Relaxed point defects in Ni8La11Sb11 (C2)

Each is one defect in a periodic cell, named by the atoms that it adds and removes. Nearby atoms may have rearranged, and its site needn't be the most stable one. Unless it was free, the lattice is the bulk crystal's, which may come from another functional.

Ni in place of one La atom (La32Ni25Sb33, charge -1, atomic moments summing to 1.8 μB), loosely relaxed in r2SCAN+rVV10:
90
Lattice="-7.3199 9.8263 0.0052 -7.3199 -9.8263 0.0052 -4.4051 0 16.0789" pbc="T T T"
La -9.373 -4.794 0.679
La -2.06 -1.523 0.684
La -9.382 1.752 0.688
Sb -9.67 -1.511 0.815
Sb -2.347 1.764 0.811
Sb -9.673 5.04 0.83
Ni -11.715 -3.276 1.472
Ni -4.4 -0.016 1.461
Ni -11.718 3.27 1.503
La -6.631 -1.757 2.069
La -13.961 1.517 2.103
La -6.643 4.797 2.057
Sb -6.548 1.505 2.346
Sb -6.548 -5.046 2.376
Sb -13.88 -1.771 2.382
Ni -8.775 -6.554 2.927
Ni -8.78 -0.006 2.94
Ni -8.788 6.553 2.961
Sb -11.018 -5.021 3.475
Sb -3.694 -1.757 3.505
Sb -11.013 1.516 3.519
La -10.941 -1.742 3.829
La -3.623 1.539 3.835
La -10.939 4.798 3.855
Ni -5.835 -3.264 4.43
Ni -13.138 -0.034 4.419
Ni -5.866 3.291 4.383
Sb -7.997 -8.038 5.148
Sb -7.901 -1.523 5.111
Sb -7.91 5.038 5.112
La -8.203 -4.796 5.17
La -8.158 1.756 5.158
La -8.21 8.332 5.219
La -12.282 -4.788 6.494
La -4.933 -1.481 6.536
La -12.328 1.765 6.528
Sb -12.576 -1.502 6.685
Sb -5.2 1.805 6.659
Sb -12.599 5.049 6.692
Ni -9.94 -7.519 6.87
Ni -7.367 -6.603 7.282
Ni -7.318 -0.056 7.327
Ni -7.297 6.511 7.318
Sb -9.515 -5.293 8.064
La -9.514 -1.844 8.059
Sb -9.508 1.364 8.055
La -9.519 4.714 8.052
Sb -9.517 7.884 8.066
Ni -11.702 -6.609 8.72
Ni -11.712 -0.04 8.785
Ni -11.739 6.502 8.795
Sb -6.463 -1.514 9.429
Sb -13.783 1.772 9.436
Sb -6.447 5.048 9.406
La -6.713 -4.811 9.621
La -14.09 -1.455 9.588
La -6.694 1.756 9.605
La -10.843 8.341 10.913
Sb -11.106 -8.095 11.006
La -10.887 -4.836 10.969
Sb -11.126 -1.544 10.989
La -10.87 1.74 10.956
Sb -11.111 5.027 11.01
Ni -13.205 -3.27 11.692
Ni -5.894 -0.009 11.709
Ni -13.185 3.285 11.724
La -15.443 1.513 12.235
La -8.113 -1.775 12.271
La -8.098 4.794 12.266
Sb -8.039 -5.05 12.618
Sb -15.358 -1.766 12.61
Sb -8.029 1.502 12.601
Ni -10.269 -6.559 13.184
Ni -10.262 -0.03 13.172
Ni -10.256 6.542 13.163
Sb -5.179 -1.779 13.737
Sb -12.51 1.495 13.749
Sb -12.504 -5.047 13.756
La -12.421 -1.759 14.034
La -5.094 1.513 14.034
La -12.41 4.79 14.049
Ni -7.336 -3.288 14.64
Ni -14.661 -0.004 14.633
Ni -7.336 3.274 14.623
Sb -9.381 -1.519 15.295
Sb -16.705 1.763 15.305
Sb -9.378 5.039 15.285
La -9.675 -4.803 15.436
La -16.996 -1.52 15.428
La -9.674 1.749 15.415

Ni in place of one La atom (La32Ni25Sb33, charge -3), relaxed in r2SCAN+rVV10:
90
Lattice="-7.3199 9.8263 0.0052 -7.3199 -9.8263 0.0052 -4.4051 0 16.0789" pbc="T T T"
La -9.381 -4.793 0.706
La -2.044 -1.51 0.664
La -9.358 1.759 0.691
Sb -9.661 -1.506 0.822
Sb -2.323 1.768 0.788
Sb -9.636 5.047 0.787
Ni -11.701 -3.263 1.462
Ni -4.389 0.015 1.452
Ni -11.681 3.283 1.462
La -6.62 -1.742 2.07
La -13.925 1.535 2.068
La -6.601 4.812 2.08
Sb -13.846 -1.746 2.328
Sb -6.515 -5.04 2.357
Sb -6.531 1.529 2.365
Ni -8.771 -6.561 2.91
Ni -8.766 -0.014 2.935
Ni -8.766 6.594 2.859
Sb -3.674 -1.743 3.487
Sb -10.988 1.51 3.503
Sb -11.016 -5.019 3.561
La -3.607 1.558 3.814
La -10.867 4.815 3.83
La -10.956 -1.8 3.874
Ni -5.829 -3.255 4.391
Ni -13.163 0.018 4.387
Ni -5.849 3.275 4.384
Sb -7.914 -8.083 5.08
Sb -7.924 -1.525 5.093
Sb -7.828 5.015 5.122
La -8.141 8.278 5.142
La -8.206 -4.802 5.153
La -8.142 1.775 5.189
La -4.991 -1.468 6.492
La -12.309 1.77 6.497
Sb -12.562 -1.526 6.667
Sb -5.229 1.853 6.656
Sb -12.559 5.071 6.653
Ni -6.313 4.119 6.979
Ni -7.319 -6.577 7.303
Ni -7.328 -0.066 7.299
Ni -7.287 6.511 7.297
La -9.507 -8.325 8.029
Sb -9.609 -5.146 7.969
La -9.586 -1.855 8.002
Sb -9.538 1.36 8.049
La -9.434 4.718 8.003
Sb -9.492 7.93 8.021
Ni -11.743 -6.57 8.794
Ni -11.746 -0.006 8.799
Ni -11.724 6.561 8.764
Sb -6.476 -1.493 9.405
Sb -13.78 1.786 9.42
Sb -6.434 5.044 9.365
La -6.755 -4.775 9.541
La -6.727 1.796 9.533
La -14.028 -1.524 9.57
La -10.871 -4.795 10.91
La -10.863 1.768 10.936
La -10.861 8.307 10.911
Sb -11.115 -8.061 10.964
Sb -11.104 -1.506 10.995
Sb -11.105 5.034 10.959
Ni -13.154 -3.214 11.742
Ni -5.856 0.021 11.689
Ni -13.203 3.295 11.689
La -8.063 4.817 12.223
La -8.093 -1.738 12.254
La -15.414 1.531 12.257
Sb -8.023 -5.024 12.576
Sb -15.342 -1.744 12.591
Sb -8.017 1.533 12.581
Ni -10.243 -6.558 13.142
Ni -10.25 6.553 13.133
Ni -10.248 0.005 13.161
Sb -12.478 -5.034 13.75
Sb -5.164 -1.755 13.722
Sb -12.493 1.518 13.743
La -12.404 -1.739 14.035
La -5.078 1.539 14.004
La -12.396 4.811 14.01
Ni -7.317 -3.262 14.605
Ni -14.644 0.012 14.631
Ni -7.32 3.282 14.611
Sb -9.366 -1.501 15.281
Sb -16.682 1.772 15.283
Sb -9.367 5.046 15.267
La -9.647 -4.792 15.408
La -16.971 -1.525 15.404
La -9.65 1.769 15.411

Ni in place of one La atom (La32Ni25Sb33, charge +2, atomic moments summing to 1 μB), loosely relaxed in r2SCAN+rVV10:
90
Lattice="-7.3199 9.8263 0.0052 -7.3199 -9.8263 0.0052 -4.4051 0 16.0789" pbc="T T T"
La -9.365 -4.8 0.69
La -2.039 -1.521 0.664
La -9.355 1.75 0.675
Sb -9.671 -1.514 0.832
Sb -2.336 1.763 0.795
Sb -9.648 5.03 0.807
Ni -11.716 -3.298 1.481
Ni -4.388 0.004 1.471
Ni -11.682 3.263 1.478
La -6.628 -1.78 2.053
La -13.937 1.507 2.052
La -6.593 4.773 2.055
Sb -6.514 -5.07 2.378
Sb -13.838 -1.794 2.366
Sb -6.53 1.48 2.373
Ni -8.777 -6.561 2.92
Ni -8.759 -0.007 2.941
Ni -8.775 6.588 2.875
Sb -11.007 -5.031 3.531
Sb -3.682 -1.757 3.486
Sb -10.993 1.497 3.495
La -3.599 1.545 3.814
La -10.896 4.795 3.839
La -10.956 -1.809 3.888
Ni -5.822 -3.257 4.405
Ni -13.163 0.011 4.411
Ni -5.758 3.432 4.597
Sb -7.916 -8.059 5.091
Sb -7.909 -1.509 5.1
La -8.164 8.341 5.142
La -8.218 -4.784 5.16
La -8.166 1.777 5.163
Sb -7.816 5.063 5.161
La -4.969 -1.48 6.482
La -12.303 1.78 6.488
Sb -12.581 -1.513 6.685
Sb -5.264 1.835 6.69
Sb -12.576 5.083 6.67
Ni -6.221 4.165 6.968
Ni -7.324 -6.565 7.31
Ni -7.292 -0.009 7.295
Ni -7.214 6.49 7.281
La -9.476 -8.341 8.043
Sb -9.615 -5.16 7.976
La -9.581 -1.867 8.016
Sb -9.527 1.353 8.046
La -9.497 4.695 8.037
Sb -9.473 7.901 8.033
Ni -11.813 -6.488 8.7
Ni -11.75 -0.009 8.78
Ni -11.725 6.565 8.764
Sb -6.46 -1.474 9.398
Sb -13.769 1.811 9.422
Sb -6.424 5.086 9.361
La -6.772 -4.754 9.565
La -14.034 -1.465 9.604
La -6.757 1.788 9.583
La -10.823 -4.787 10.922
La -10.858 1.762 10.945
La -10.845 8.312 10.924
Sb -11.125 -8.052 10.959
Sb -11.107 -1.513 10.994
Sb -11.123 5.038 10.972
Ni -13.167 -3.243 11.713
Ni -5.855 0.023 11.675
Ni -13.197 3.3 11.684
La -8.085 -1.757 12.25
La -8.086 4.794 12.244
La -15.416 1.52 12.261
Sb -8.014 -5.039 12.604
Sb -15.343 -1.768 12.605
Sb -8.02 1.505 12.601
Ni -10.257 -6.564 13.141
Ni -10.246 6.538 13.141
Ni -10.251 -0.011 13.164
Sb -12.491 -5.062 13.724
Sb -5.165 -1.781 13.722
Sb -12.492 1.49 13.736
La -12.406 -1.769 14.047
La -5.081 1.51 14.026
La -12.394 4.783 14.034
Ni -7.32 -3.286 14.616
Ni -14.647 -0.004 14.625
Ni -7.324 3.269 14.616
Sb -9.36 -1.513 15.28
Sb -16.679 1.76 15.281
Sb -9.358 5.039 15.272
La -9.666 -4.803 15.417
La -16.984 -1.531 15.416
La -9.669 1.756 15.414

Ni in place of one La atom (La32Ni25Sb33, charge -2, atomic moments summing to 1 μB), relaxed in r2SCAN+rVV10:
90
Lattice="-7.3199 9.8263 0.0052 -7.3199 -9.8263 0.0052 -4.4051 0 16.0789" pbc="T T T"
La -9.378 -4.792 0.699
La -2.039 -1.511 0.665
La -9.358 1.758 0.686
Sb -9.661 -1.506 0.821
Sb -2.323 1.768 0.786
Sb -9.637 5.042 0.792
Ni -11.706 -3.264 1.461
Ni -4.383 0.011 1.456
Ni -11.681 3.28 1.464
La -6.619 -1.746 2.063
La -13.927 1.533 2.06
La -6.587 4.799 2.074
Sb -13.847 -1.757 2.338
Sb -6.519 -5.041 2.356
Sb -6.531 1.523 2.368
Ni -8.768 -6.561 2.91
Ni -8.767 -0.011 2.936
Ni -8.767 6.583 2.875
Sb -3.674 -1.747 3.49
Sb -10.988 1.509 3.501
Sb -11.012 -5.02 3.555
La -3.602 1.561 3.8
La -10.889 4.809 3.83
La -10.954 -1.801 3.875
Ni -5.827 -3.253 4.388
Ni -13.165 0.018 4.388
Ni -5.842 3.295 4.418
Sb -7.914 -8.071 5.082
Sb -7.92 -1.519 5.089
Sb -7.843 5.048 5.132
La -8.148 8.308 5.142
La -8.206 -4.794 5.151
La -8.146 1.772 5.18
La -4.988 -1.475 6.492
La -12.308 1.769 6.494
Sb -12.568 -1.528 6.668
Sb -5.228 1.836 6.656
Sb -12.565 5.069 6.654
Ni -6.258 4.139 6.948
Ni -7.318 -6.574 7.305
Ni -7.327 -0.056 7.298
Ni -7.279 6.487 7.292
La -9.492 -8.329 8.035
Sb -9.61 -5.152 7.964
La -9.587 -1.864 7.997
Sb -9.534 1.359 8.044
La -9.463 4.712 8.014
Sb -9.494 7.932 8.023
Ni -11.764 -6.551 8.767
Ni -11.748 -0.006 8.796
Ni -11.727 6.561 8.764
Sb -6.439 5.069 9.349
Sb -6.474 -1.487 9.405
Sb -13.777 1.791 9.423
La -6.76 -4.766 9.547
La -6.734 1.793 9.54
La -14.028 -1.504 9.577
La -10.857 -4.798 10.906
La -10.858 1.768 10.938
La -10.865 8.306 10.914
Sb -11.116 -8.056 10.964
Sb -11.107 -1.511 10.995
Sb -11.111 5.036 10.966
Ni -13.16 -3.225 11.736
Ni -5.856 0.023 11.685
Ni -13.198 3.295 11.688
La -8.075 4.81 12.233
La -8.09 -1.739 12.258
La -15.413 1.534 12.264
Sb -8.021 -5.027 12.582
Sb -15.341 -1.748 12.588
Sb -8.017 1.529 12.583
Ni -10.245 -6.557 13.143
Ni -10.245 6.551 13.136
Ni -10.248 0.002 13.161
Sb -12.482 -5.039 13.742
Sb -5.164 -1.758 13.724
Sb -12.492 1.514 13.742
La -12.402 -1.745 14.038
La -5.079 1.533 14.011
La -12.396 4.806 14.015
Ni -7.314 -3.266 14.61
Ni -14.642 0.01 14.625
Ni -7.322 3.279 14.611
Sb -9.362 -1.5 15.28
Sb -16.681 1.77 15.283
Sb -9.365 5.048 15.265
La -9.649 -4.791 15.409
La -16.973 -1.518 15.406
La -9.652 1.765 15.41

Ni in place of one Sb atom (La33Ni25Sb32, charge -1), relaxed in r2SCAN+rVV10:
90
Lattice="-7.3199 9.8263 0.0052 -7.3199 -9.8263 0.0052 -4.4051 0 16.0789" pbc="T T T"
La -9.365 -4.811 0.663
La -2.058 -1.538 0.671
La -9.38 1.74 0.675
Sb -9.668 -1.528 0.798
Sb -2.345 1.754 0.798
Sb -9.665 5.023 0.796
Ni -11.705 -3.299 1.458
Ni -4.397 -0.017 1.454
Ni -11.714 3.266 1.467
La -6.637 -1.776 2.056
La -13.951 1.516 2.064
La -6.628 4.784 2.063
Sb -13.86 -1.779 2.347
Sb -6.545 1.492 2.344
Sb -6.564 -5.057 2.396
Ni -8.79 -6.558 2.943
Ni -8.787 -0.026 2.929
Ni -8.778 6.524 2.93
Sb -11.003 -5.048 3.502
Sb -3.698 -1.774 3.487
Sb -11.01 1.503 3.495
La -10.941 -1.767 3.813
La -3.618 1.51 3.819
La -10.925 4.791 3.826
Ni -5.872 -3.276 4.395
Ni -13.147 -0.006 4.388
Ni -5.824 3.289 4.409
Sb -7.929 -8.09 5.084
Sb -7.934 -1.54 5.099
La -8.174 1.75 5.148
Sb -7.87 5.024 5.122
La -8.171 8.301 5.154
La -8.218 -4.814 5.266
La -4.993 -1.486 6.497
La -12.319 1.777 6.5
La -12.197 -4.783 6.578
Sb -12.568 -1.494 6.667
Sb -5.271 1.781 6.651
Sb -12.543 5.072 6.657
Ni -7.32 -6.51 7.313
Ni -7.346 -0.058 7.304
Ni -7.275 6.542 7.289
La -9.525 -8.18 8.037
Ni -9.519 -5.33 8.028
La -9.523 -1.905 8.043
Sb -9.527 1.356 8.036
La -9.524 4.766 8.037
Sb -9.524 7.992 8.038
Ni -11.732 -6.515 8.772
Ni -11.705 -0.057 8.771
Ni -11.77 6.543 8.789
Sb -6.479 -1.493 9.407
Sb -13.779 1.781 9.422
Sb -6.503 5.07 9.418
La -6.845 -4.78 9.498
La -14.057 -1.486 9.581
La -6.732 1.777 9.574
La -10.835 -4.812 10.813
La -10.875 1.749 10.926
La -10.876 8.306 10.924
Sb -11.123 -8.087 10.991
Sb -11.117 -1.539 10.977
Sb -11.175 5.024 10.953
Ni -13.176 -3.277 11.681
Ni -5.904 -0.005 11.689
Ni -13.225 3.291 11.663
La -8.112 -1.771 12.256
La -15.431 1.51 12.257
La -8.125 4.793 12.251
Sb -8.045 -5.049 12.572
Sb -15.351 -1.773 12.59
Sb -8.04 1.507 12.581
Ni -10.258 -6.557 13.13
Ni -10.262 -0.024 13.147
Ni -10.272 6.526 13.145
Sb -12.484 -5.055 13.679
Sb -5.189 -1.777 13.731
Sb -12.505 1.492 13.731
La -12.414 -1.774 14.016
La -5.101 1.52 14.012
La -12.421 4.785 14.011
Ni -7.345 -3.299 14.615
Ni -14.653 -0.016 14.621
Ni -7.336 3.269 14.609
Sb -9.38 -1.525 15.277
Sb -16.704 1.753 15.278
Sb -9.384 5.026 15.278
La -9.683 -4.814 15.412
La -16.99 -1.536 15.406
La -9.67 1.744 15.403

Sb in place of one Ni atom (La33Ni23Sb34, charge +1), loosely relaxed in r2SCAN+rVV10:
90
Lattice="-7.3199 9.8263 0.0052 -7.3199 -9.8263 0.0052 -4.4051 0 16.0789" pbc="T T T"
La -9.338 -4.82 0.585
La -9.414 1.702 0.631
La -2.038 -1.565 0.655
Sb -9.712 -1.559 0.79
Sb -2.362 1.732 0.774
Sb -9.669 5.006 0.807
Ni -11.75 -3.319 1.439
Ni -4.317 -0.104 1.412
Ni -11.742 3.238 1.457
La -6.66 -1.869 2.003
La -13.972 1.464 2.032
La -6.649 4.706 1.997
Sb -6.637 1.259 2.107
Sb -6.564 -5.124 2.331
Sb -13.878 -1.841 2.366
Ni -8.797 -6.627 2.901
Ni -8.892 -0.128 2.925
Ni -8.788 6.494 2.951
Sb -10.771 -4.883 3.395
Sb -3.701 -1.783 3.454
Sb -11.045 1.505 3.464
La -3.698 1.49 3.727
La -10.971 -1.729 3.832
La -10.994 4.775 3.801
Ni -5.846 -3.26 4.385
Ni -13.199 0.063 4.407
Sb -5.828 3.589 4.748
La -8.225 1.668 5.041
Sb -7.974 -8.043 5.069
Sb -7.925 -1.544 5.082
La -8.206 8.394 5.146
La -8.141 -4.793 5.165
Sb -8.167 5.212 5.24
La -4.98 -1.512 6.47
La -12.322 1.846 6.482
Sb -12.607 -1.338 6.69
Sb -12.559 5.089 6.685
La -12.175 -4.455 6.784
Sb -5.217 1.693 6.892
Ni -7.284 -6.529 7.32
Ni -7.298 0.035 7.281
Ni -7.339 6.627 7.356
Sb -9.515 1.44 8.004
La -9.462 -8.336 8.072
Sb -9.453 -5.137 8.101
La -9.494 -1.747 8.064
La -9.55 4.772 8.119
Sb -9.529 8 8.063
Ni -11.726 -6.554 8.83
Ni -11.722 0.053 8.791
Ni -11.724 6.58 8.792
Sb -6.453 -1.457 9.411
Sb -13.754 1.823 9.433
Sb -6.485 5.107 9.483
La -6.697 -4.741 9.615
La -14.054 -1.451 9.627
La -6.777 1.814 9.661
La -10.849 1.769 10.942
Sb -11.122 -8.058 10.998
La -10.849 -4.775 10.956
Sb -11.118 -1.505 10.985
Sb -11.119 5.047 11.028
La -10.866 8.319 10.957
Ni -13.213 -3.263 11.706
Ni -5.886 0.006 11.693
Ni -13.191 3.281 11.699
La -8.103 -1.771 12.251
La -15.424 1.515 12.264
La -8.117 4.789 12.295
Sb -8.023 -5.053 12.599
Sb -15.36 -1.774 12.614
Sb -8.039 1.494 12.609
Ni -10.26 -6.572 13.147
Ni -10.262 -0.037 13.135
Ni -10.265 6.52 13.18
Sb -12.495 -5.068 13.71
Sb -5.19 -1.797 13.726
Sb -12.51 1.482 13.716
La -12.415 -1.767 14.03
La -5.098 1.495 14.015
La -12.42 4.763 14.042
Ni -7.335 -3.314 14.608
Ni -14.667 -0.032 14.61
Ni -7.332 3.243 14.615
Sb -9.363 -1.559 15.257
Sb -16.721 1.739 15.265
Sb -9.393 5.014 15.293
La -9.669 -4.829 15.398
La -17.015 -1.543 15.416
La -9.683 1.705 15.371

Sb in place of one Ni atom (La33Ni23Sb34, charge +3), loosely relaxed in r2SCAN+rVV10:
90
Lattice="-7.3199 9.8263 0.0052 -7.3199 -9.8263 0.0052 -4.4051 0 16.0789" pbc="T T T"
La -9.355 -4.836 0.58
La -9.417 1.693 0.629
La -2.034 -1.569 0.652
Sb -9.712 -1.574 0.803
Sb -2.375 1.729 0.777
Sb -9.697 5.003 0.804
Ni -4.314 -0.126 1.413
Ni -11.725 -3.362 1.498
Ni -11.754 3.248 1.47
La -6.687 4.707 1.931
La -6.656 -1.873 1.996
La -13.993 1.471 2.032
Sb -6.641 1.245 2.1
Sb -6.572 -5.119 2.342
Sb -13.874 -1.839 2.371
Ni -8.869 -6.568 2.942
Ni -8.906 -0.137 2.929
Ni -8.78 6.465 2.999
Sb -10.838 -4.909 3.425
Sb -3.695 -1.812 3.452
Sb -11.055 1.5 3.454
La -3.675 1.425 3.73
La -10.974 4.751 3.816
La -10.981 -1.711 3.854
Ni -5.834 -3.282 4.392
Ni -13.199 0.073 4.403
Sb -5.802 3.56 4.657
La -8.231 1.686 5.025
Sb -7.966 -8.018 5.079
Sb -7.926 -1.534 5.081
La -8.196 8.421 5.143
La -8.138 -4.776 5.192
Sb -8.086 5.24 5.244
La -4.976 -1.502 6.455
La -12.315 1.854 6.482
Sb -12.607 -1.334 6.696
Sb -12.554 5.102 6.689
La -12.179 -4.439 6.791
Sb -5.217 1.736 6.888
Ni -7.284 -6.516 7.318
Ni -7.26 0.09 7.273
Ni -7.329 6.622 7.33
Sb -9.509 1.441 7.996
Sb -9.531 7.994 8.05
La -9.438 -8.337 8.081
Sb -9.455 -5.146 8.104
La -9.472 -1.736 8.078
La -9.555 4.766 8.131
Ni -11.731 -6.552 8.794
Ni -11.712 0.044 8.78
Ni -11.729 6.588 8.786
Sb -6.431 -1.426 9.404
Sb -13.744 1.834 9.431
Sb -6.492 5.114 9.48
La -6.701 -4.723 9.622
La -14.052 -1.438 9.637
La -6.785 1.835 9.671
La -10.855 1.764 10.944
Sb -11.125 -8.056 10.993
La -10.848 -4.775 10.961
Sb -11.114 -1.508 10.983
Sb -11.118 5.051 11.021
La -10.853 8.324 10.961
Ni -13.207 -3.264 11.701
Ni -5.881 0.012 11.681
Ni -13.189 3.285 11.694
La -8.1 -1.772 12.252
La -15.426 1.513 12.267
La -8.118 4.789 12.293
Sb -8.028 -5.053 12.603
Sb -15.357 -1.779 12.617
Sb -8.04 1.488 12.61
Ni -10.266 -6.583 13.143
Ni -10.264 -0.043 13.134
Ni -10.267 6.517 13.174
Sb -12.501 -5.075 13.706
Sb -5.186 -1.802 13.725
Sb -12.513 1.474 13.713
La -12.417 -1.776 14.031
La -5.1 1.493 14.018
La -12.425 4.755 14.036
Ni -7.335 -3.323 14.624
Ni -14.674 -0.044 14.615
Ni -7.332 3.243 14.614
Sb -9.36 -1.563 15.253
Sb -16.724 1.734 15.27
Sb -9.39 5.011 15.278
La -9.689 -4.83 15.394
La -17.012 -1.552 15.42
La -9.69 1.694 15.369

Sb in place of one Ni atom (La33Ni23Sb34, charge -1), loosely relaxed in r2SCAN+rVV10:
90
Lattice="-7.3199 9.8263 0.0052 -7.3199 -9.8263 0.0052 -4.4051 0 16.0789" pbc="T T T"
La -9.341 -4.81 0.593
La -9.408 1.725 0.644
La -2.056 -1.535 0.663
Sb -9.696 -1.535 0.799
Sb -2.362 1.748 0.811
Sb -9.724 5.028 0.778
Ni -11.716 -3.278 1.409
Ni -4.343 -0.064 1.426
Ni -11.743 3.25 1.458
La -6.718 4.828 1.824
La -6.656 -1.851 2.031
Sb -6.638 1.28 2.096
La -13.952 1.486 2.064
Sb -6.571 -5.109 2.328
Sb -13.882 -1.801 2.358
Ni -8.779 -6.627 2.914
Ni -8.872 -0.09 2.937
Ni -8.825 6.553 2.915
Sb -10.753 -4.876 3.384
Sb -3.708 -1.747 3.476
Sb -10.989 1.522 3.505
La -10.967 -1.719 3.831
La -3.725 1.535 3.813
La -10.996 4.798 3.805
Ni -5.865 -3.272 4.371
Ni -13.19 0.042 4.413
Sb -5.835 3.819 4.406
Sb -7.968 -8.052 5.093
Sb -7.937 -1.54 5.089
La -8.06 1.701 5.094
La -8.141 -4.797 5.18
Sb -8.22 5.198 5.234
La -8.214 8.374 5.158
La -4.991 -1.54 6.502
La -12.313 1.806 6.487
La -12.218 -4.589 6.736
Sb -12.593 -1.416 6.695
Sb -12.564 5.05 6.694
Sb -5.149 1.573 6.924
Ni -7.29 -6.547 7.314
Ni -7.372 -0.083 7.339
Ni -7.321 6.6 7.365
Sb -9.508 1.417 8.001
La -9.5 -8.361 8.094
Sb -9.46 -5.153 8.098
La -9.515 -1.789 8.058
La -9.545 4.759 8.098
Sb -9.52 7.977 8.068
Ni -11.721 0.026 8.794
Ni -11.722 6.555 8.818
Ni -11.715 -6.532 8.876
Sb -6.476 -1.508 9.441
Sb -13.761 1.797 9.432
Sb -6.481 5.08 9.48
La -6.701 -4.769 9.612
La -14.055 -1.475 9.616
La -6.737 1.766 9.627
La -10.85 1.76 10.937
Sb -11.121 -8.062 11.027
La -10.847 -4.784 10.954
Sb -11.126 -1.509 10.997
Sb -11.117 5.038 11.024
La -10.873 8.312 10.951
Ni -13.209 -3.268 11.719
Ni -5.879 -0.01 11.713
Ni -13.185 3.273 11.712
La -8.112 -1.773 12.257
La -15.421 1.512 12.271
La -8.109 4.778 12.265
Sb -8.029 -5.055 12.603
Sb -15.358 -1.775 12.609
Sb -8.028 1.492 12.601
Ni -10.274 -0.03 13.141
Ni -10.265 -6.578 13.161
Ni -10.261 6.527 13.161
Sb -12.5 -5.062 13.711
Sb -5.191 -1.789 13.734
Sb -12.502 1.495 13.733
La -12.417 -1.757 14.038
La -5.099 1.495 14.046
La -12.42 4.777 14.039
Ni -7.35 -3.294 14.603
Ni -14.662 -0.02 14.616
Ni -7.31 3.266 14.61
Sb -9.358 5.024 15.233
Sb -9.373 -1.543 15.267
Sb -16.721 1.747 15.28
La -9.689 -4.819 15.403
La -17.007 -1.531 15.413
La -9.674 1.726 15.378

Sb in place of one Ni atom (La33Ni23Sb34, charge +2, atomic moments summing to 0.8 μB), loosely relaxed in r2SCAN+rVV10:
90
Lattice="-7.3199 9.8263 0.0052 -7.3199 -9.8263 0.0052 -4.4051 0 16.0789" pbc="T T T"
La -9.348 -4.828 0.579
La -9.417 1.698 0.63
La -2.036 -1.566 0.652
Sb -9.71 -1.567 0.796
Sb -2.368 1.732 0.776
Sb -9.684 5.003 0.806
Ni -4.315 -0.115 1.411
Ni -11.735 -3.343 1.473
Ni -11.749 3.242 1.464
La -6.655 -1.869 2.003
La -13.985 1.47 2.034
La -6.67 4.707 1.963
Sb -6.64 1.253 2.105
Sb -6.568 -5.12 2.337
Sb -13.876 -1.838 2.37
Ni -8.837 -6.59 2.922
Ni -8.9 -0.131 2.928
Ni -8.784 6.481 2.977
Sb -10.805 -4.893 3.412
Sb -3.697 -1.796 3.454
Sb -11.05 1.503 3.459
La -3.686 1.458 3.726
La -10.975 -1.72 3.848
La -10.984 4.762 3.808
Ni -5.839 -3.272 4.39
Ni -13.197 0.069 4.406
Sb -5.812 3.578 4.701
La -8.23 1.677 5.033
Sb -7.97 -8.03 5.074
Sb -7.924 -1.536 5.082
La -8.197 8.408 5.146
La -8.143 -4.78 5.179
Sb -8.117 5.225 5.236
La -4.981 -1.508 6.465
La -12.318 1.849 6.484
Sb -12.607 -1.338 6.693
Sb -12.561 5.096 6.689
La -12.176 -4.447 6.784
Sb -5.219 1.719 6.886
Ni -7.285 -6.523 7.317
Ni -7.278 0.062 7.277
Ni -7.336 6.619 7.341
Sb -9.511 1.439 8.001
La -9.453 -8.334 8.078
Sb -9.454 -5.141 8.1
La -9.481 -1.744 8.068
La -9.556 4.768 8.119
Sb -9.53 7.995 8.056
Ni -11.729 -6.552 8.809
Ni -11.716 0.045 8.786
Ni -11.728 6.583 8.791
Sb -6.443 -1.442 9.407
Sb -13.75 1.827 9.431
Sb -6.493 5.107 9.483
La -6.701 -4.734 9.619
La -14.054 -1.444 9.632
La -6.778 1.821 9.665
La -10.853 1.765 10.942
Sb -11.125 -8.056 10.995
La -10.847 -4.776 10.957
Sb -11.114 -1.507 10.984
Sb -11.118 5.048 11.025
La -10.858 8.322 10.96
Ni -13.209 -3.263 11.701
Ni -5.884 0.007 11.686
Ni -13.19 3.283 11.697
La -8.101 -1.774 12.253
La -15.427 1.513 12.265
La -8.116 4.792 12.296
Sb -8.026 -5.055 12.603
Sb -15.358 -1.776 12.615
Sb -8.039 1.491 12.609
Ni -10.264 -6.578 13.145
Ni -10.263 -0.041 13.135
Ni -10.265 6.519 13.179
Sb -12.498 -5.072 13.706
Sb -5.188 -1.802 13.726
Sb -12.512 1.479 13.715
La -12.416 -1.772 14.029
La -5.098 1.491 14.016
La -12.422 4.759 14.04
Ni -7.335 -3.32 14.619
Ni -14.671 -0.038 14.613
Ni -7.332 3.243 14.614
Sb -9.361 -1.561 15.255
Sb -16.723 1.737 15.268
Sb -9.393 5.012 15.287
La -9.678 -4.831 15.396
La -17.011 -1.547 15.42
La -9.688 1.701 15.37
